Relaxed crystal structures

PaRu2In (Fm-3m), relaxed in r2SCAN+rVV10:
{"group": "Fm-3m", "cell": {"a": 6.633}, "sites": [["In", "4a", 0, 0, 0], ["Pa", "4b", 0.5, 0.5, 0.5], ["Ru", "8c", 0.25, 0.25, 0.25]]}

InGaAs2 (Pca21), relaxed in r2SCAN+rVV10:
{"group": "Pca2_1", "cell": {"a": 7.15, "b": 8.312, "c": 13.583}, "sites": [["Ga", "4a", 0.9107, 0.8753, 0], ["In", "4a", 0.9146, 0.3754, 0.0004], ["Ga", "4a", 0.248, 0.3754, 0.2505], ["In", "4a", 0.2471, 0.8741, 0.2506], ["As", "4a", 0.9031, 0.8625, 0.1817], ["As", "4a", 0.9232, 0.3881, 0.1943], ["As", "4a", 0.2434, 0.3626, 0.4307], ["As", "4a", 0.2625, 0.8867, 0.444]]}

InGaAs2 (P-42c), relaxed in r2SCAN+rVV10:
{"group": "P-42c", "cell": {"a": 5.874, "c": 11.666}, "sites": [["In", "2e", 0, 0, 0], ["In", "2d", 0, 0.5, 0.25], ["Ga", "2f", 0.5, 0.5, 0], ["Ga", "2b", 0.5, 0, 0.25], ["As", "8n", 0.2728, 0.2473, 0.1249]]}
